Relaxed structures from a DFT study of the aqueous cleavage of the Si-O bond of Si(CH3)3-OSiH3 (a cluster model of a low-k organosilicate) by NH3; 3 further explicit waters

They can include metastable forms and fragments. Learned potentials proposed many of the starting structures.

The reactants' complex (3 C, 21 H, 1 N, 4 O and 2 Si atoms, singlet), relaxed in B3LYP-D4 in a continuum of water:
31
pbc="F F F"
C 1.304 -2.333 1.696
Si 0.939 -0.96 0.492
C 2.499 -0.11 -0.064
C -0.076 -1.552 -0.948
O -0.007 0.189 1.306
Si 0.164 1.049 2.713
N 0.465 1.836 -2.904
O -2.852 -0.67 1.271
O -3.444 0.502 -1.206
O -1.208 1.957 -0.73
H 1.916 -3.113 1.213
H 1.863 -1.96 2.571
H 0.373 -2.802 2.056
H 3.079 0.264 0.795
H 2.272 0.742 -0.724
H 3.137 -0.814 -0.624
H -1.011 -2.026 -0.611
H 0.497 -2.297 -1.525
H -0.332 -0.721 -1.623
H -0.824 2.151 2.682
H 1.537 1.6 2.813
H -0.098 0.171 3.878
H 1.448 1.87 -2.626
H 0.326 2.585 -3.587
H 0.336 0.954 -3.406
H -3.15 -0.316 0.403
H -1.905 -0.441 1.292
H -2.622 1.055 -1.116
H -3.248 -0.123 -1.92
H -0.583 1.917 -1.52
H -0.793 1.396 -0.049

The products' complex (3 C, 21 H, 1 N, 4 O and 2 Si atoms, singlet), relaxed in B3LYP-D4 in a continuum of water:
31
pbc="F F F"
C 1.135 -0.213 2.586
Si 0.363 1.025 1.438
C 0.954 2.76 1.727
C -1.485 0.885 1.336
O -0.107 -1.76 -1.035
Si -0.349 -3.088 -0.153
N 0.957 0.566 -0.238
O -2.005 -0.286 -2.098
O -0.589 2.048 -2.176
O 1.427 -1.657 -3.201
H 0.834 -0.001 3.625
H 2.236 -0.167 2.534
H 0.819 -1.239 2.342
H 0.627 3.11 2.721
H 0.544 3.449 0.971
H 2.054 2.816 1.691
H -1.791 -0.143 1.086
H -1.935 1.151 2.307
H -1.893 1.566 0.572
H -0.674 -4.284 -0.991
H -1.481 -2.936 0.814
H 0.848 -3.462 0.663
H 1.98 0.561 -0.319
H 0.588 1.211 -0.966
H 0.599 -0.406 -0.52
H -2.714 -0.194 -1.445
H -1.323 -0.889 -1.664
H -0.232 2.155 -3.07
H -1.153 1.233 -2.218
H 0.836 -1.74 -2.397
H 0.928 -2.072 -3.919

An intermediate (3 C, 21 H, 1 N, 4 O and 2 Si atoms, singlet), relaxed in B3LYP-D4 in a continuum of water:
31
pbc="F F F"
C -1.933 1.146 1.101
Si -0.507 -0.06 0.843
C -0.756 -1.507 -0.332
C 0.789 -0.242 2.199
O 0.471 0.959 -0.278
Si 1.001 2.507 -0.11
N -1.767 -1.38 2.285
O -0.47 0.898 -2.985
O 2.528 -0.593 -1.319
O 1.565 -0.851 -3.881
H -1.848 2.052 0.48
H -1.988 1.464 2.156
H -2.895 0.668 0.856
H -0.361 -2.436 0.111
H -1.829 -1.668 -0.526
H -0.257 -1.354 -1.299
H 1.744 0.238 1.935
H 0.436 0.204 3.144
H 0.993 -1.307 2.398
H 0.099 3.453 -0.816
H 2.358 2.622 -0.7
H 1.062 2.902 1.321
H -1.912 -0.926 3.19
H -1.318 -2.279 2.476
H -2.694 -1.587 1.906
H -0.225 0.883 -2.037
H 0.179 0.284 -3.394
H 1.795 -0.066 -0.921
H 2.54 -1.42 -0.814
H 1.242 -1.754 -4.016
H 1.958 -0.853 -2.973
